Relaxed structures: K(110) on CaF2(111) (fluorite structure)

The metal film is strained to fit the substrate, and the learned potential PET-MAD placed it. DFT then relaxed the substrate's upper half and the film's two nearest planes, with the rest of the film rigid.

The strained film alone (24 K atoms), relaxed in r2SCAN+rVV10:
24
Lattice="7.6596 6.6334 0 -5.7447 9.9501 0 0 0 33.0996" pbc="T T F"
K 3.769 13.118 16.022
K 0.539 5.369 16.176
K 0.38 9.848 16.242
K -0.747 14.229 16.166
K 4.859 8.65 16.276
K -4.084 10.911 16.272
K -1.393 7.764 19.929
K 1.807 15.486 19.942
K 3.076 6.662 19.98
K 2.721 11.074 20.002
K -0.491 3.308 20.068
K -1.771 12.162 20.083
K 1.454 4.945 23.805
K -3.014 6.051 23.805
K 5.284 8.262 23.805
K 0.816 9.368 23.805
K -3.652 10.473 23.805
K 0.178 13.79 23.805
K -0.461 3.287 27.554
K 3.369 6.604 27.554
K -1.099 7.709 27.554
K 2.731 11.026 27.554
K -1.737 12.131 27.554
K 2.093 15.448 27.554

The substrate's slab alone (27 Ca and 54 F atoms), relaxed in r2SCAN+rVV10:
81
Lattice="7.6596 6.6334 0 -5.7447 9.9501 0 0 0 33.0996" pbc="T T F"
F 0.005 2.212 5.5
F -1.91 5.528 5.5
F 1.919 5.528 5.5
F 5.749 5.528 5.5
F -3.825 8.845 5.5
F 0.004 8.845 5.5
F 3.834 8.845 5.5
F -1.91 12.162 5.5
F 1.919 12.162 5.5
Ca 0.001 4.42 6.313
Ca 3.831 4.42 6.313
Ca -1.914 7.737 6.313
Ca 1.916 7.737 6.313
Ca 5.746 7.737 6.313
Ca -3.829 11.054 6.313
Ca 0.001 11.054 6.313
Ca 3.831 11.054 6.313
Ca 1.916 14.371 6.313
F -1.913 3.316 7.116
F 1.917 3.316 7.116
F -3.827 6.633 7.116
F 0.002 6.633 7.116
F 3.832 6.633 7.116
F -5.742 9.95 7.116
F -1.912 9.95 7.116
F 1.917 9.95 7.116
F 0.002 13.267 7.116
F 0.001 4.422 8.659
F 3.83 4.422 8.659
F -1.914 7.739 8.659
F 1.916 7.739 8.659
F 5.745 7.739 8.659
F -3.829 11.056 8.659
F 0.001 11.056 8.659
F 3.83 11.056 8.659
F 1.915 14.372 8.659
Ca 0 0 9.454
Ca -1.915 3.317 9.454
Ca 1.915 3.317 9.454
Ca -3.83 6.633 9.454
Ca 0 6.633 9.454
Ca 3.83 6.633 9.454
Ca -1.915 9.95 9.454
Ca 1.915 9.95 9.454
Ca 0 13.267 9.454
F 0 2.211 10.252
F -1.915 5.528 10.252
F 1.915 5.528 10.252
F 5.745 5.528 10.252
F -3.83 8.845 10.252
F 0 8.845 10.252
F 3.83 8.845 10.252
F -1.915 12.161 10.252
F 1.915 12.161 10.252
F 1.913 3.314 11.797
F -0.002 6.631 11.797
F 3.828 6.631 11.797
F 7.658 6.631 11.797
F -1.917 9.947 11.797
F 1.913 9.947 11.797
F 5.743 9.947 11.797
F -0.002 13.264 11.797
F 3.828 13.264 11.797
Ca -0.004 2.21 12.597
Ca -1.919 5.526 12.597
Ca 1.91 5.526 12.597
Ca 5.74 5.526 12.597
Ca -3.834 8.843 12.597
Ca -0.004 8.843 12.597
Ca 3.825 8.843 12.597
Ca -1.919 12.16 12.597
Ca 1.91 12.16 12.597
F -0.004 4.42 13.413
F 3.826 4.42 13.413
F -1.919 7.736 13.413
F 1.911 7.736 13.413
F 5.741 7.736 13.413
F -3.833 11.053 13.413
F -0.004 11.053 13.413
F 3.826 11.053 13.413
F 1.911 14.37 13.413

The strained film alone (24 K atoms), relaxed in r2SCAN+rVV10:
24
Lattice="7.6596 6.6334 0 -5.7447 9.9501 0 0 0 33.0996" pbc="T T F"
K 1.421 5.253 15.569
K -3.047 6.358 15.569
K 5.251 8.569 15.569
K 0.783 9.675 15.569
K -3.685 10.78 15.569
K 0.144 14.097 15.569
K -0.507 3.602 19.437
K 3.323 6.918 19.437
K -1.146 8.024 19.437
K 2.684 11.34 19.437
K -1.784 12.446 19.437
K 2.046 15.763 19.437
K 1.414 5.251 23.19
K -3.054 6.357 23.19
K 5.244 8.568 23.19
K 0.776 9.674 23.19
K -3.692 10.779 23.19
K 0.138 14.096 23.19
K -0.501 3.593 26.939
K 3.329 6.91 26.939
K -1.139 8.015 26.939
K 2.691 11.332 26.939
K -1.777 12.437 26.939
K 2.052 15.754 26.939
